Relaxed structures from a DFT study of an adlayer of CH on Si-terminated tetragonal WSi2(112)

They can include metastable forms and reference structures, such as a clean host or a free molecule. Learned potentials proposed many of the starting structures, and made any amorphous part.

A slab (C11H11Si60W24), relaxed in rev-vdW-DF2 with the first 48 atoms held:
106
Lattice="12.8777 0 0 -3.2607 9.6582 0 0 0 25" pbc="T T F"
Si 3.079 3.092 6
Si 9.518 3.092 6
Si -0.154 6.311 6
Si 6.285 6.311 6
Si 3.051 9.531 6
Si 9.49 9.531 6
Si 5.51 2.3 6.67
Si 11.949 2.3 6.67
Si 2.276 5.519 6.67
Si 8.715 5.519 6.67
Si -0.957 8.739 6.67
Si 5.482 8.739 6.67
W 1.479 1.485 7.322
W 7.918 1.485 7.322
W 4.685 4.705 7.322
W 11.124 4.705 7.322
W 1.451 7.924 7.322
W 7.89 7.924 7.322
Si 3.887 0.671 7.973
Si 10.326 0.671 7.973
Si 0.654 3.89 7.973
Si 7.093 3.89 7.973
Si 3.86 7.109 7.973
Si 10.299 7.109 7.973
Si 3.085 3.098 8.643
Si 9.524 3.098 8.643
Si -0.148 6.317 8.643
Si 6.29 6.317 8.643
Si 3.057 9.537 8.643
Si 9.496 9.537 8.643
W 5.493 2.283 9.294
W 11.932 2.283 9.294
W 2.26 5.503 9.294
W 8.699 5.503 9.294
W -0.973 8.722 9.294
W 5.465 8.722 9.294
Si 1.462 1.468 9.946
Si 7.901 1.468 9.946
Si 4.668 4.688 9.946
Si 11.107 4.688 9.946
Si 1.435 7.907 9.946
Si 7.874 7.907 9.946
Si 3.893 0.676 10.616
Si 10.332 0.676 10.616
Si 0.66 3.896 10.616
Si 7.099 3.896 10.616
Si 3.866 7.115 10.616
Si 10.304 7.115 10.616
W 9.5 9.547 11.196
W 3.084 3.08 11.299
W -0.165 6.342 11.329
W 6.305 6.309 11.27
W 3.087 9.529 11.304
W 9.527 3.108 11.394
Si 5.5 2.244 11.922
Si 2.239 5.515 11.88
Si -1.01 8.751 11.908
Si 11.951 2.253 12.02
Si 8.699 5.532 11.992
Si 5.497 8.692 11.995
Si 1.497 1.552 12.52
Si 7.946 7.991 12.503
Si 4.611 4.597 12.604
Si 1.452 7.936 12.603
Si 8.06 1.412 12.704
Si 11.166 4.849 12.772
W 3.873 7.046 13.122
W 3.948 0.627 13.207
W 7.057 3.843 13.172
W 0.674 3.925 13.164
W 10.254 7.256 13.209
W 10.427 0.564 13.252
Si 6.062 6.038 13.815
Si 6.294 0.02 13.98
Si 2.883 3.348 14.031
Si 9.706 3.439 14.073
Si -0.422 6.947 14.228
C 7.224 1.73 14.428
Si 2.12 5.793 14.352
Si -1.484 9.44 14.38
Si 5.518 2.458 14.46
C 3.841 5.109 14.491
Si -0.476 2.214 14.594
Si 5.833 8.575 14.675
Si 8.908 9.05 14.783
C 0.447 5.469 14.946
C 0.12 8.679 14.864
C 3.83 2.08 14.983
C 10.588 2.109 14.973
C 8.423 4.4 14.986
Si 8.495 6.226 14.961
C 3.991 8.433 14.959
C 6.741 6.961 15.237
H 7.88 1.699 15.304
C 0.475 0.745 15.367
H 4.427 4.97 15.41
C 9.629 7.485 15.501
H 0.712 8.762 15.785
H 8.123 3.927 15.934
H 3.583 8.029 15.895
H 3.516 1.712 15.965
H 10.233 1.879 15.986
H 0.24 5.131 15.967
H 6.378 6.556 16.2
H -2.472 7.528 16.27
H 0.684 0.835 16.445

A slab (C12H12Si60W24), relaxed in rev-vdW-DF2 with the first 48 atoms held:
108
Lattice="12.8777 0 0 -3.2607 9.6582 0 0 0 25" pbc="T T F"
Si 3.079 3.092 6
Si 9.518 3.092 6
Si -0.154 6.311 6
Si 6.285 6.311 6
Si 3.051 9.531 6
Si 9.49 9.531 6
Si 5.51 2.3 6.67
Si 11.949 2.3 6.67
Si 2.276 5.519 6.67
Si 8.715 5.519 6.67
Si -0.957 8.739 6.67
Si 5.482 8.739 6.67
W 1.479 1.485 7.322
W 7.918 1.485 7.322
W 4.685 4.705 7.322
W 11.124 4.705 7.322
W 1.451 7.924 7.322
W 7.89 7.924 7.322
Si 3.887 0.671 7.973
Si 10.326 0.671 7.973
Si 0.654 3.89 7.973
Si 7.093 3.89 7.973
Si 3.86 7.109 7.973
Si 10.299 7.109 7.973
Si 3.085 3.098 8.643
Si 9.524 3.098 8.643
Si -0.148 6.317 8.643
Si 6.29 6.317 8.643
Si 3.057 9.537 8.643
Si 9.496 9.537 8.643
W 5.493 2.283 9.294
W 11.932 2.283 9.294
W 2.26 5.503 9.294
W 8.699 5.503 9.294
W -0.973 8.722 9.294
W 5.465 8.722 9.294
Si 1.462 1.468 9.946
Si 7.901 1.468 9.946
Si 4.668 4.688 9.946
Si 11.107 4.688 9.946
Si 1.435 7.907 9.946
Si 7.874 7.907 9.946
Si 3.893 0.676 10.616
Si 10.332 0.676 10.616
Si 0.66 3.896 10.616
Si 7.099 3.896 10.616
Si 3.866 7.115 10.616
Si 10.304 7.115 10.616
W 3.099 3.099 11.342
W 9.538 3.099 11.342
W -0.134 6.319 11.342
W 6.305 6.319 11.342
W 3.072 9.538 11.342
W 9.511 9.538 11.342
Si 5.498 2.285 11.882
Si 11.937 2.285 11.882
Si 2.265 5.505 11.881
Si 8.704 5.505 11.881
Si -0.968 8.724 11.882
Si 5.471 8.724 11.882
Si 1.504 1.483 12.646
Si 7.944 1.483 12.646
Si 4.71 4.703 12.646
Si 11.149 4.702 12.647
Si 1.477 7.922 12.646
Si 7.916 7.922 12.646
W 3.93 0.635 13.182
W 10.368 0.635 13.182
W 0.696 3.854 13.182
W 7.135 3.854 13.182
W 3.902 7.074 13.182
W 10.341 7.074 13.182
Si 6.232 0.164 13.928
Si 12.671 0.164 13.928
Si 2.999 3.384 13.927
Si 9.437 3.383 13.928
Si -0.235 6.603 13.927
Si 6.205 6.603 13.927
Si 5.472 2.495 14.405
Si 11.911 2.494 14.405
Si 2.239 5.713 14.405
Si 8.678 5.714 14.406
Si -0.994 8.933 14.406
Si 5.445 8.933 14.406
C 0.738 1.848 14.479
C 7.177 1.848 14.479
C 3.944 5.068 14.478
C 10.383 5.067 14.479
C 0.711 8.287 14.479
C 7.15 8.287 14.479
C 3.807 2.12 14.985
C 10.246 2.119 14.986
C 0.574 5.34 14.986
C 7.013 5.34 14.986
C -2.659 8.559 14.986
C 3.78 8.559 14.986
H 1.346 1.734 15.379
H 7.785 1.734 15.38
H 4.552 4.953 15.379
H 10.99 4.953 15.379
H 1.319 8.172 15.379
H 7.758 8.172 15.379
H 3.526 1.864 16.011
H 9.965 1.863 16.012
H 0.293 5.083 16.012
H 6.732 5.084 16.012
H 3.499 8.303 16.012
H 9.937 8.302 16.012

A slab (C12H12Si60W24), relaxed in rev-vdW-DF2 with the first 48 atoms held:
108
Lattice="12.8777 0 0 -3.2607 9.6582 0 0 0 25" pbc="T T F"
Si 3.079 3.092 6
Si 9.518 3.092 6
Si -0.154 6.311 6
Si 6.285 6.311 6
Si 3.051 9.531 6
Si 9.49 9.531 6
Si 5.51 2.3 6.67
Si 11.949 2.3 6.67
Si 2.276 5.519 6.67
Si 8.715 5.519 6.67
Si -0.957 8.739 6.67
Si 5.482 8.739 6.67
W 1.479 1.485 7.322
W 7.918 1.485 7.322
W 4.685 4.705 7.322
W 11.124 4.705 7.322
W 1.451 7.924 7.322
W 7.89 7.924 7.322
Si 3.887 0.671 7.973
Si 10.326 0.671 7.973
Si 0.654 3.89 7.973
Si 7.093 3.89 7.973
Si 3.86 7.109 7.973
Si 10.299 7.109 7.973
Si 3.085 3.098 8.643
Si 9.524 3.098 8.643
Si -0.148 6.317 8.643
Si 6.29 6.317 8.643
Si 3.057 9.537 8.643
Si 9.496 9.537 8.643
W 5.493 2.283 9.294
W 11.932 2.283 9.294
W 2.26 5.503 9.294
W 8.699 5.503 9.294
W -0.973 8.722 9.294
W 5.465 8.722 9.294
Si 1.462 1.468 9.946
Si 7.901 1.468 9.946
Si 4.668 4.688 9.946
Si 11.107 4.688 9.946
Si 1.435 7.907 9.946
Si 7.874 7.907 9.946
Si 3.893 0.676 10.616
Si 10.332 0.676 10.616
Si 0.66 3.896 10.616
Si 7.099 3.896 10.616
Si 3.866 7.115 10.616
Si 10.304 7.115 10.616
W 3.098 3.109 11.32
W 9.536 3.093 11.316
W -0.132 6.331 11.334
W 6.299 6.308 11.334
W 3.067 9.538 11.337
W 9.493 9.526 11.272
Si 5.482 2.272 11.899
Si 2.275 5.512 11.89
Si 8.706 5.5 11.88
Si -1.001 8.737 11.888
Si 5.482 8.727 11.883
Si 11.943 2.278 11.983
Si 1.436 1.57 12.539
Si 7.979 1.464 12.643
Si 11.18 4.664 12.642
Si 7.933 7.926 12.637
Si 4.7 4.698 12.654
Si 1.452 7.951 12.668
W 10.398 0.609 13.17
W 3.892 0.667 13.236
W 0.687 3.912 13.162
W 7.16 3.853 13.167
W 10.334 7.039 13.188
W 3.901 7.096 13.175
Si 6.208 0.18 13.936
Si 9.503 3.349 13.906
Si -0.219 6.603 13.89
Si 6.213 6.609 13.92
Si 2.937 3.347 13.974
Si 12.748 0.061 14.203
C 1.75 0.765 14.221
C 7.204 1.838 14.45
Si 5.535 2.573 14.426
Si 2.239 5.715 14.384
Si 8.699 5.663 14.402
Si 5.447 8.945 14.395
C 10.414 5.037 14.454
C 3.946 5.069 14.458
C 7.145 8.284 14.473
C 0.631 8.378 14.518
Si -0.747 2.302 14.705
Si -1.163 8.695 14.705
C 10.295 2.074 14.923
C 3.907 2.163 15.011
C 7.023 5.338 14.972
C 0.576 5.38 14.975
C 3.78 8.571 14.976
H 1.723 1.435 15.088
C 10.04 8.204 15.184
H 7.816 1.724 15.348
H 11.036 4.923 15.344
H 4.542 4.969 15.369
H 1.29 8.188 15.372
H 7.709 8.162 15.399
H 9.918 1.767 15.906
H 3.632 1.815 16.01
H 0.284 5.113 15.993
H 6.737 5.074 15.995
H 3.504 8.298 15.999
H 9.602 7.73 16.067

A slab (C12H12Si60W24), relaxed in rev-vdW-DF2 with the first 48 atoms held:
108
Lattice="12.8777 0 0 -3.2607 9.6582 0 0 0 25" pbc="T T F"
Si 3.079 3.092 6
Si 9.518 3.092 6
Si -0.154 6.311 6
Si 6.285 6.311 6
Si 3.051 9.531 6
Si 9.49 9.531 6
Si 5.51 2.3 6.67
Si 11.949 2.3 6.67
Si 2.276 5.519 6.67
Si 8.715 5.519 6.67
Si -0.957 8.739 6.67
Si 5.482 8.739 6.67
W 1.479 1.485 7.322
W 7.918 1.485 7.322
W 4.685 4.705 7.322
W 11.124 4.705 7.322
W 1.451 7.924 7.322
W 7.89 7.924 7.322
Si 3.887 0.671 7.973
Si 10.326 0.671 7.973
Si 0.654 3.89 7.973
Si 7.093 3.89 7.973
Si 3.86 7.109 7.973
Si 10.299 7.109 7.973
Si 3.085 3.098 8.643
Si 9.524 3.098 8.643
Si -0.148 6.317 8.643
Si 6.29 6.317 8.643
Si 3.057 9.537 8.643
Si 9.496 9.537 8.643
W 5.493 2.283 9.294
W 11.932 2.283 9.294
W 2.26 5.503 9.294
W 8.699 5.503 9.294
W -0.973 8.722 9.294
W 5.465 8.722 9.294
Si 1.462 1.468 9.946
Si 7.901 1.468 9.946
Si 4.668 4.688 9.946
Si 11.107 4.688 9.946
Si 1.435 7.907 9.946
Si 7.874 7.907 9.946
Si 3.893 0.676 10.616
Si 10.332 0.676 10.616
Si 0.66 3.896 10.616
Si 7.099 3.896 10.616
Si 3.866 7.115 10.616
Si 10.304 7.115 10.616
W 6.274 6.293 11.226
W 3.094 3.13 11.303
W -0.152 6.316 11.301
W 9.485 9.531 11.292
W 3.073 9.554 11.342
W 9.504 3.103 11.372
Si 5.496 2.331 11.895
Si 11.954 2.282 11.941
Si 2.258 5.52 11.888
Si 8.718 5.502 11.948
Si 5.505 8.682 11.898
Si -0.986 8.753 11.976
Si 1.541 1.528 12.506
Si 7.862 7.709 12.601
Si 7.918 1.552 12.702
Si 11.19 4.725 12.694
Si 4.673 4.769 12.716
Si 1.392 7.952 12.662
W 10.335 7.106 13.145
W 3.874 0.723 13.15
W 10.341 0.699 13.153
W 0.693 3.914 13.196
W 7.041 3.997 13.218
W 3.804 7.151 13.174
Si 9.278 9.221 13.9
Si 3.365 9.446 13.913
Si 3.26 2.915 13.959
Si 9.952 3.095 13.996
Si -0.029 6.218 14.017
C 7.477 8.502 14.298
C 8.366 0.65 14.427
Si 5.691 2.256 14.37
Si 2.399 5.518 14.381
C 1.77 7.232 14.439
C 5.013 3.94 14.516
Si 5.63 8.528 14.463
Si -1.034 9.156 14.625
Si -0.12 2.128 14.721
C 8.548 3.842 14.824
Si 8.992 5.692 14.821
C 5.375 0.594 14.962
C 10.975 1.972 15.004
C 2.145 3.867 15.043
Si 6.459 5.784 15.024
C -1.145 7.329 14.99
C 5.011 6.949 15.136
C 0.657 0.462 15.242
H 8.285 1.279 15.322
H 1.66 7.848 15.333
H 7.812 8.109 15.276
H 4.738 4.396 15.477
H 10.509 1.604 15.929
H 8.34 3.537 15.855
H 5.107 0.315 15.983
H -1.522 6.981 15.959
H 1.866 3.606 16.066
C 7.81 6.128 16.139
H 4.45 6.914 16.082
H 0.26 0.091 16.207
H 7.825 6.94 16.872

A slab (C14H14Si60W24), relaxed in rev-vdW-DF2 with the first 48 atoms held:
112
Lattice="12.8777 0 0 -3.2607 9.6582 0 0 0 25" pbc="T T F"
Si 3.079 3.092 6
Si 9.518 3.092 6
Si -0.154 6.311 6
Si 6.285 6.311 6
Si 3.051 9.531 6
Si 9.49 9.531 6
Si 5.51 2.3 6.67
Si 11.949 2.3 6.67
Si 2.276 5.519 6.67
Si 8.715 5.519 6.67
Si -0.957 8.739 6.67
Si 5.482 8.739 6.67
W 1.479 1.485 7.322
W 7.918 1.485 7.322
W 4.685 4.705 7.322
W 11.124 4.705 7.322
W 1.451 7.924 7.322
W 7.89 7.924 7.322
Si 3.887 0.671 7.973
Si 10.326 0.671 7.973
Si 0.654 3.89 7.973
Si 7.093 3.89 7.973
Si 3.86 7.109 7.973
Si 10.299 7.109 7.973
Si 3.085 3.098 8.643
Si 9.524 3.098 8.643
Si -0.148 6.317 8.643
Si 6.29 6.317 8.643
Si 3.057 9.537 8.643
Si 9.496 9.537 8.643
W 5.493 2.283 9.294
W 11.932 2.283 9.294
W 2.26 5.503 9.294
W 8.699 5.503 9.294
W -0.973 8.722 9.294
W 5.465 8.722 9.294
Si 1.462 1.468 9.946
Si 7.901 1.468 9.946
Si 4.668 4.688 9.946
Si 11.107 4.688 9.946
Si 1.435 7.907 9.946
Si 7.874 7.907 9.946
Si 3.893 0.676 10.616
Si 10.332 0.676 10.616
Si 0.66 3.896 10.616
Si 7.099 3.896 10.616
Si 3.866 7.115 10.616
Si 10.304 7.115 10.616
W 3.061 9.534 11.192
W 9.5 9.534 11.192
W 3.093 3.079 11.307
W 9.532 3.079 11.306
W -0.128 6.349 11.368
W 6.311 6.349 11.368
Si 2.271 5.498 11.898
Si 8.71 5.498 11.897
Si 5.482 2.241 11.996
Si 11.921 2.241 11.996
Si -1.009 8.77 11.958
Si 5.429 8.77 11.958
Si 1.564 8.003 12.522
Si 8.003 8.003 12.522
Si 1.346 1.545 12.585
Si 7.785 1.545 12.585
Si 4.744 4.679 12.663
Si 11.183 4.678 12.663
W 0.685 3.923 13.161
W 7.124 3.924 13.161
W 3.898 7.051 13.161
W 10.336 7.051 13.16
W 3.936 0.625 13.296
W 10.375 0.625 13.296
Si 2.995 3.368 13.918
Si 9.434 3.368 13.918
Si -0.154 6.809 14
Si 6.285 6.809 14.001
C 1.843 0.865 14.178
C 8.282 0.865 14.178
C 3.969 5.077 14.425
C 10.408 5.076 14.426
Si 2.254 5.718 14.378
Si 8.692 5.718 14.378
Si -1.46 8.82 14.685
Si 4.98 8.82 14.684
Si -0.611 2.423 14.809
Si 5.828 2.423 14.809
C 3.98 2.181 14.886
C 10.418 2.181 14.886
C 0.572 5.396 14.925
C 7.011 5.396 14.925
H 1.827 1.532 15.041
H 8.267 1.532 15.04
C 0.326 8.43 15.014
C 6.765 8.429 15.016
Si 2.173 9.408 15.081
Si 8.61 9.407 15.081
C 3.415 8.038 15.2
C 9.853 8.037 15.2
H 4.591 4.968 15.316
H 11.03 4.968 15.316
H 3.607 1.896 15.876
H 10.045 1.895 15.875
H 0.327 5.165 15.967
H 6.766 5.165 15.967
C -0.322 1.124 16.064
C 6.117 1.125 16.064
H 3.39 7.415 16.109
H 9.828 7.414 16.109
H 0.538 8.14 16.066
H 6.975 8.14 16.068
H 0.508 1.014 16.77
H 6.948 1.015 16.77

A slab (C14H14Si60W24), relaxed in rev-vdW-DF2 with the first 48 atoms held:
112
Lattice="12.8777 0 0 -3.2607 9.6582 0 0 0 25" pbc="T T F"
Si 3.079 3.092 6
Si 9.518 3.092 6
Si -0.154 6.311 6
Si 6.285 6.311 6
Si 3.051 9.531 6
Si 9.49 9.531 6
Si 5.51 2.3 6.67
Si 11.949 2.3 6.67
Si 2.276 5.519 6.67
Si 8.715 5.519 6.67
Si -0.957 8.739 6.67
Si 5.482 8.739 6.67
W 1.479 1.485 7.322
W 7.918 1.485 7.322
W 4.685 4.705 7.322
W 11.124 4.705 7.322
W 1.451 7.924 7.322
W 7.89 7.924 7.322
Si 3.887 0.671 7.973
Si 10.326 0.671 7.973
Si 0.654 3.89 7.973
Si 7.093 3.89 7.973
Si 3.86 7.109 7.973
Si 10.299 7.109 7.973
Si 3.085 3.098 8.643
Si 9.524 3.098 8.643
Si -0.148 6.317 8.643
Si 6.29 6.317 8.643
Si 3.057 9.537 8.643
Si 9.496 9.537 8.643
W 5.493 2.283 9.294
W 11.932 2.283 9.294
W 2.26 5.503 9.294
W 8.699 5.503 9.294
W -0.973 8.722 9.294
W 5.465 8.722 9.294
Si 1.462 1.468 9.946
Si 7.901 1.468 9.946
Si 4.668 4.688 9.946
Si 11.107 4.688 9.946
Si 1.435 7.907 9.946
Si 7.874 7.907 9.946
Si 3.893 0.676 10.616
Si 10.332 0.676 10.616
Si 0.66 3.896 10.616
Si 7.099 3.896 10.616
Si 3.866 7.115 10.616
Si 10.304 7.115 10.616
W 3.054 9.524 11.198
W 3.078 3.095 11.329
W 9.546 3.09 11.318
W -0.135 6.328 11.328
W 6.308 6.333 11.32
W 9.495 9.541 11.3
Si 2.255 5.51 11.886
Si 8.712 5.499 11.884
Si -0.969 8.734 11.895
Si 5.425 8.757 11.89
Si 5.493 2.22 12.025
Si 11.945 2.276 11.983
Si 1.499 1.516 12.538
Si 7.8 1.533 12.586
Si 4.762 4.682 12.624
Si 11.161 4.673 12.629
Si 1.545 7.996 12.646
Si 7.879 7.934 12.65
W 7.133 3.92 13.169
W 3.892 7.036 13.153
W 10.322 7.062 13.184
W 3.942 0.609 13.281
W 10.421 0.639 13.251
W 0.714 3.91 13.276
Si -0.198 6.656 13.83
Si 3.082 3.41 13.888
Si 6.225 6.625 13.901
Si 9.409 3.299 13.954
Si 9.54 9.531 13.994
C 1.763 0.702 14.237
C 8.286 0.784 14.162
C 10.436 5.032 14.422
C 3.979 5.078 14.439
Si 8.706 5.649 14.376
Si 2.294 5.775 14.433
C 6.999 8.375 14.507
Si 12.061 2.185 14.569
C 0.6 8.358 14.585
Si 5.17 8.725 14.591
Si -1.186 8.665 14.824
C 3.974 2.216 14.893
Si 5.807 2.571 14.903
Si 5.867 0.048 14.973
H 8.249 1.427 15.037
C 10.343 2.15 15.025
C 7.034 5.408 14.987
C 0.618 5.495 14.979
H 1.738 1.369 15.107
C 0.624 3.046 15.14
C 3.57 8.102 15.187
C 9.999 8.171 15.213
H 11.047 4.933 15.322
H 4.607 4.976 15.327
H 7.612 8.204 15.395
H 1.182 8.017 15.452
H 3.616 1.915 15.884
H 9.987 1.795 15.997
H 6.761 5.158 16.014
H 0.263 5.298 15.992
H 1.042 3.271 16.127
H 3.404 7.526 16.111
H 9.492 7.701 16.058
C 6.232 1.332 16.163
H 7.137 1.278 16.777

A slab (C14H14Si60W24), relaxed in rev-vdW-DF2 with the first 48 atoms held:
112
Lattice="12.8777 0 0 -3.2607 9.6582 0 0 0 25" pbc="T T F"
Si 3.079 3.092 6
Si 9.518 3.092 6
Si -0.154 6.311 6
Si 6.285 6.311 6
Si 3.051 9.531 6
Si 9.49 9.531 6
Si 5.51 2.3 6.67
Si 11.949 2.3 6.67
Si 2.276 5.519 6.67
Si 8.715 5.519 6.67
Si -0.957 8.739 6.67
Si 5.482 8.739 6.67
W 1.479 1.485 7.322
W 7.918 1.485 7.322
W 4.685 4.705 7.322
W 11.124 4.705 7.322
W 1.451 7.924 7.322
W 7.89 7.924 7.322
Si 3.887 0.671 7.973
Si 10.326 0.671 7.973
Si 0.654 3.89 7.973
Si 7.093 3.89 7.973
Si 3.86 7.109 7.973
Si 10.299 7.109 7.973
Si 3.085 3.098 8.643
Si 9.524 3.098 8.643
Si -0.148 6.317 8.643
Si 6.29 6.317 8.643
Si 3.057 9.537 8.643
Si 9.496 9.537 8.643
W 5.493 2.283 9.294
W 11.932 2.283 9.294
W 2.26 5.503 9.294
W 8.699 5.503 9.294
W -0.973 8.722 9.294
W 5.465 8.722 9.294
Si 1.462 1.468 9.946
Si 7.901 1.468 9.946
Si 4.668 4.688 9.946
Si 11.107 4.688 9.946
Si 1.435 7.907 9.946
Si 7.874 7.907 9.946
Si 3.893 0.676 10.616
Si 10.332 0.676 10.616
Si 0.66 3.896 10.616
Si 7.099 3.896 10.616
Si 3.866 7.115 10.616
Si 10.304 7.115 10.616
W 3.053 9.53 11.217
W 9.492 9.53 11.216
W 3.096 3.079 11.298
W 9.535 3.079 11.298
W -0.137 6.339 11.317
W 6.302 6.339 11.317
Si 2.272 5.511 11.875
Si 8.711 5.512 11.875
Si -0.997 8.768 11.923
Si 5.442 8.768 11.923
Si 11.959 2.25 11.983
Si 5.521 2.25 11.982
Si 1.38 1.54 12.622
Si 7.82 1.54 12.622
Si 4.727 4.667 12.64
Si 11.166 4.666 12.639
Si 1.508 7.967 12.697
Si 7.947 7.967 12.697
W 0.699 3.94 13.152
W 7.138 3.94 13.151
W 3.88 7.053 13.151
W 10.319 7.054 13.151
W 4.015 0.646 13.29
W 10.453 0.646 13.29
Si 2.994 3.346 13.909
Si 9.433 3.346 13.909
Si -0.235 6.616 13.869
Si 6.204 6.615 13.87
C 1.937 0.828 14.199
C 8.375 0.828 14.2
C 3.964 5.076 14.414
C 10.403 5.077 14.413
Si 2.249 5.694 14.376
Si 8.688 5.693 14.376
C 0.544 8.347 14.553
C 6.983 8.348 14.553
Si -1.275 8.751 14.599
Si 5.164 8.75 14.599
C 4.045 2.233 14.885
C 10.484 2.234 14.886
Si -0.57 2.593 14.872
Si 5.869 2.594 14.87
Si 5.828 0.037 15.01
Si 12.267 0.037 15.011
C 0.58 5.409 14.967
C 7.019 5.409 14.967
H 1.897 1.469 15.079
H 8.336 1.468 15.08
C 3.568 8.117 15.187
C 10.007 8.117 15.187
H 4.571 4.975 15.316
H 11.01 4.975 15.316
H 1.073 8.019 15.46
H 7.513 8.019 15.46
H 3.693 1.925 15.875
H 10.131 1.924 15.875
H 0.304 5.168 15.996
H 6.744 5.166 15.996
C -0.147 1.354 16.132
C 6.293 1.355 16.131
H 3.409 7.511 16.091
H 9.848 7.511 16.091
H 0.721 1.3 16.795
H 7.159 1.303 16.795
